Relaxed structures: P43212 ZnP2(001) on Immm LiC(101)

4 cells of ZnP2(001) on 6 of LiC(101), with [100] along [010]; the film is strained by −4.4% and −4.5% in the plane and +3.3% along its normal. The learned potential PET-MAD placed the film on the substrate, for up to three pairs of terminations. DFT then relaxed up to 6 Å on each side of the interface, with the rest of the substrate held and the rest of the film rigid, and the same atoms of each slab alone.

The interface (84 C, 84 Li, 64 P and 32 Zn atoms), relaxed in r2SCAN+rVV10:
264
Lattice="2.8858 3.8507 0 -15.4145 11.552 0 0 0 51.84" pbc="T T F"
Li -3.536 2.652 6.751
Li 0.476 2.652 6.751
Li -8.674 6.503 6.751
Li -4.662 6.503 6.751
Li -13.812 10.354 6.751
Li -9.8 10.354 6.751
C -1.488 1.899 7.273
C -3.365 4.753 7.275
C 0.647 4.753 7.275
C -6.626 5.75 7.273
C -2.614 5.75 7.273
C -8.504 8.604 7.275
C -4.492 8.604 7.275
C -11.764 9.601 7.273
C -7.752 9.601 7.273
C -13.642 12.455 7.275
C -9.63 12.455 7.275
C -12.89 13.451 7.273
Li -0.165 0.128 7.987
Li -5.303 3.979 7.987
Li -1.291 3.979 7.987
Li -10.441 7.83 7.987
Li -6.429 7.829 7.987
Li -11.567 11.68 7.987
Li -3.135 5.354 9.536
Li 0.877 5.354 9.536
Li -8.273 9.205 9.536
Li -4.261 9.205 9.536
Li -13.411 13.055 9.536
Li -9.399 13.055 9.536
C 0.087 0.717 10.261
C -1.79 3.572 10.261
C 2.222 3.572 10.261
C -5.051 4.568 10.261
C -1.039 4.568 10.261
C -6.928 7.423 10.261
C -2.916 7.423 10.261
C -10.19 8.419 10.261
C -6.178 8.419 10.261
C -12.066 11.273 10.261
C -8.054 11.273 10.261
C -11.316 12.269 10.261
Li -3.701 2.777 10.97
Li 0.311 2.777 10.97
Li -8.84 6.628 10.97
Li -4.828 6.628 10.97
Li -13.978 10.478 10.97
Li -9.966 10.478 10.97
Li -0.411 0.308 12.511
Li -5.549 4.159 12.511
Li -1.537 4.159 12.511
Li -10.687 8.009 12.511
Li -6.675 8.009 12.511
Li -11.813 11.86 12.511
C -0.19 2.367 13.222
C -3.451 3.369 13.222
C 0.561 3.369 13.222
C -5.328 6.217 13.222
C -1.316 6.217 13.222
C -8.589 7.219 13.222
C -4.577 7.219 13.222
C -10.466 10.068 13.222
C -6.454 10.068 13.222
C -13.727 11.07 13.222
C -9.715 11.07 13.222
C -11.592 13.919 13.222
Li -2.104 1.577 13.933
Li -7.242 5.427 13.933
Li -3.23 5.427 13.933
Li -12.38 9.278 13.933
Li -8.368 9.278 13.933
Li -13.506 13.129 13.933
Li -3.95 2.96 15.484
Li 0.062 2.96 15.484
Li -9.088 6.811 15.484
Li -5.076 6.811 15.484
Li -14.226 10.662 15.484
Li -10.214 10.662 15.484
C -1.852 2.17 16.195
C -3.729 5.019 16.195
C 0.283 5.019 16.195
C -6.99 6.021 16.195
C -2.978 6.021 16.195
C -8.867 8.87 16.195
C -4.855 8.87 16.195
C -12.128 9.872 16.195
C -8.117 9.872 16.195
C -14.005 12.72 16.195
C -9.993 12.72 16.195
C -13.255 13.722 16.195
Li -0.505 0.378 16.906
Li -5.643 4.229 16.906
Li -1.631 4.229 16.906
Li -10.781 8.08 16.906
Li -6.769 8.08 16.906
Li -11.907 11.93 16.906
Li -2.351 1.762 18.457
Li -7.489 5.613 18.457
Li -3.477 5.613 18.457
Li -12.628 9.463 18.457
Li -8.616 9.463 18.457
Li -13.754 13.314 18.457
C -0.253 0.972 19.168
C -2.13 3.821 19.168
C 1.882 3.821 19.168
C -5.391 4.823 19.168
C -1.379 4.823 19.168
C -7.268 7.672 19.168
C -3.256 7.672 19.168
C -10.53 8.673 19.168
C -6.518 8.673 19.168
C -12.406 11.522 19.168
C -8.395 11.522 19.168
C -11.656 12.524 19.168
Li -4.044 3.031 19.878
Li -0.032 3.031 19.878
Li -9.182 6.881 19.878
Li -5.17 6.881 19.878
Li -14.32 10.732 19.878
Li -10.309 10.732 19.878
Li -1.885 4.377 21.418
Li 2.14 4.401 21.448
Li -10.995 8.27 21.41
Li -7.06 8.253 21.44
Li -3.056 8.25 21.456
Li -12.131 12.15 21.463
C -3.798 3.574 22.082
C 0.224 3.578 22.123
C -1.673 6.433 22.086
C -4.984 7.45 22.133
C -10.736 10.329 22.08
C -10.002 11.34 22.092
C -0.55 2.6 22.199
C -5.754 6.467 22.186
C -8.969 7.452 22.177
C -6.844 10.311 22.196
C -14.05 11.376 22.216
C -11.892 14.212 22.162
Li -3.59 5.632 22.768
Li 0.425 5.631 22.841
Li -12.628 9.548 22.793
Li -8.722 9.473 22.895
Li -4.803 9.517 22.911
Li -13.81 13.447 22.937
Li -1.431 6.939 24.322
Li -10.398 11.003 24.292
Li -0.212 3.282 24.421
Li -5.284 7.105 24.404
Li -11.555 14.556 24.464
Li -9.467 7.137 24.552
C -4.118 5.214 24.904
C 0.07 5.429 24.938
C -3.352 6.198 24.949
C -12.263 10.142 24.94
C -10.101 12.975 24.989
C -5.147 9.288 25.072
C -8.828 9.552 25.112
C -13.663 13.879 25.111
Li -2.962 8.181 25.739
Li -11.918 12.05 25.94
C -0.52 5.292 26.035
Li 1.619 4.481 26.145
C -8.679 10.305 26.105
C -5.045 8.696 26.169
C -13.041 13.959 26.195
Li -7.237 8.562 26.467
Li -10.945 9.432 26.515
Li -2.802 4.914 26.656
Zn -4.463 8.214 28.026
Zn -8.247 10.961 27.971
Zn -12.179 14.028 28.006
Zn -0.412 5.308 28.051
P -12.682 10.544 28.142
P -0.944 1.794 28.242
P -4.905 4.634 28.167
P -8.744 7.538 28.186
P -9.173 12.648 29.332
P -4.821 6.381 29.405
P -0.942 3.534 29.465
P -1.453 6.839 29.463
P -8.664 9.243 29.483
P -5.313 9.764 29.523
P -12.521 12.214 29.467
P 2.418 4.001 29.553
P -2.728 3.682 30.709
P -6.55 6.567 30.722
P -10.477 9.443 30.662
P -14.253 12.368 30.77
Zn -3.068 5.99 30.905
Zn -10.736 11.767 30.875
Zn 0.804 3.116 30.96
Zn -6.902 8.867 30.955
Zn -10.363 8.404 32.747
Zn -2.645 2.624 32.765
Zn -6.494 5.495 32.77
Zn -14.198 11.26 32.783
P 0.57 4.17 32.987
P -3.282 7.037 32.967
P -7.137 9.941 32.98
P -10.98 12.803 32.958
P -1.073 3.5 34.235
P 2.312 3.954 34.213
P -4.926 6.388 34.235
P -1.542 6.842 34.213
P -8.78 9.276 34.235
P -5.395 9.73 34.213
P -12.634 12.164 34.235
P -9.249 12.618 34.213
P -0.405 1.875 35.458
P -4.259 4.763 35.458
P -8.113 7.651 35.458
P -11.966 10.539 35.458
Zn -1.95 5.087 35.682
Zn -5.804 7.975 35.682
Zn -9.658 10.863 35.682
Zn -13.511 13.751 35.682
Zn -1.467 1.806 37.515
Zn -5.321 4.694 37.515
Zn -9.175 7.582 37.515
Zn -13.028 10.47 37.515
P -0.886 5.312 37.729
P -4.74 8.2 37.729
P -8.594 11.088 37.729
P -12.447 13.976 37.729
P -1.076 3.579 38.963
P 2.292 4.077 38.974
P -4.93 6.466 38.963
P -1.561 6.965 38.974
P -8.783 9.354 38.963
P -5.415 9.853 38.974
P -12.637 12.242 38.963
P -9.269 12.741 38.974
P 0.692 3.382 40.211
P -3.162 6.27 40.211
P -7.015 9.158 40.211
P -10.869 12.046 40.211
Zn -2.837 3.961 40.419
Zn -6.69 6.849 40.419
Zn -10.544 9.737 40.419
Zn -14.398 12.625 40.419
Zn 0.599 4.459 42.248
Zn -3.255 7.347 42.248
Zn -7.109 10.235 42.248
Zn -10.962 13.123 42.248
P -2.619 2.907 42.454
P -6.472 5.795 42.454
P -10.326 8.683 42.454
P -14.179 11.571 42.454
P -1.018 3.67 43.714
P 2.367 4.021 43.681
P -4.872 6.558 43.714
P -1.487 6.909 43.681
P -8.725 9.446 43.714
P -5.34 9.797 43.681
P -12.579 12.334 43.714
P -9.194 12.685 43.681
Zn 0.161 2.056 44.768
Zn -3.693 4.944 44.768
Zn -7.546 7.832 44.768
Zn -11.4 10.72 44.768
P -1.433 5.25 45.12
P -5.287 8.138 45.12
P -9.14 11.026 45.12
P -12.994 13.914 45.12

The strained slab of P43212 ZnP2(001) alone (64 P and 32 Zn atoms), relaxed in r2SCAN+rVV10:
96
Lattice="2.8858 3.8507 0 -15.4145 11.552 0 0 0 30.24" pbc="T T F"
P -0.889 1.784 6.563
P -4.742 4.672 6.563
P -8.597 7.559 6.562
P -12.45 10.448 6.564
Zn -0.255 5.28 6.927
Zn -4.108 8.169 6.927
Zn -7.962 11.055 6.927
Zn -11.815 13.945 6.928
P -0.917 3.399 7.987
P 2.417 4.022 7.997
P -4.77 6.288 7.987
P -1.437 6.91 7.996
P -8.624 9.174 7.987
P -5.29 9.799 7.996
P -12.477 12.064 7.987
P -9.144 12.685 7.996
P -2.681 3.66 9.24
P -6.534 6.548 9.24
P -10.388 9.436 9.24
P -14.242 12.324 9.241
Zn 0.855 3.083 9.455
Zn -2.998 5.971 9.455
Zn -6.852 8.859 9.455
Zn -10.706 11.747 9.455
Zn -2.609 2.596 11.291
Zn -6.462 5.484 11.291
Zn -10.316 8.372 11.291
Zn -14.17 11.26 11.291
P 0.613 4.138 11.498
P -3.24 7.026 11.498
P -7.094 9.914 11.498
P -10.947 12.802 11.498
P 2.353 3.934 12.737
P -1.501 6.822 12.737
P -5.354 9.71 12.737
P -9.208 12.598 12.737
P -1.032 3.48 12.759
P -4.885 6.368 12.759
P -8.739 9.256 12.759
P -12.592 12.144 12.759
P -0.364 1.856 13.982
P -4.218 4.744 13.982
P -8.071 7.632 13.982
P -11.925 10.52 13.982
Zn -1.909 5.067 14.205
Zn -5.763 7.955 14.205
Zn -9.617 10.844 14.205
Zn -13.47 13.732 14.205
Zn -1.426 1.786 16.039
Zn -5.28 4.674 16.039
Zn -9.134 7.562 16.039
Zn -12.987 10.45 16.039
P -0.845 5.293 16.253
P -4.699 8.181 16.253
P -8.553 11.069 16.253
P -12.406 13.957 16.253
P -1.035 3.559 17.487
P 2.333 4.058 17.497
P -4.888 6.447 17.487
P -1.52 6.946 17.497
P -8.742 9.335 17.487
P -5.374 9.834 17.497
P -12.596 12.223 17.487
P -9.227 12.722 17.497
P 0.733 3.362 18.734
P -3.12 6.25 18.734
P -6.974 9.138 18.734
P -10.828 12.026 18.734
Zn -2.796 3.942 18.943
Zn -6.649 6.83 18.943
Zn -10.503 9.718 18.943
Zn -14.357 12.606 18.943
Zn 0.64 4.439 20.771
Zn -3.214 7.327 20.771
Zn -7.067 10.216 20.771
Zn -10.921 13.104 20.771
P -2.578 2.888 20.977
P -6.431 5.776 20.977
P -10.285 8.664 20.977
P -14.138 11.552 20.977
P -0.977 3.65 22.238
P 2.408 4.002 22.204
P -4.831 6.538 22.238
P -1.446 6.889 22.204
P -8.684 9.426 22.238
P -5.299 9.777 22.204
P -12.538 12.314 22.238
P -9.153 12.665 22.204
Zn 0.202 2.037 23.292
Zn -3.651 4.925 23.292
Zn -7.505 7.813 23.292
Zn -11.359 10.701 23.292
P -1.392 5.23 23.644
P -5.245 8.118 23.644
P -9.099 11.006 23.644
P -12.953 13.894 23.644
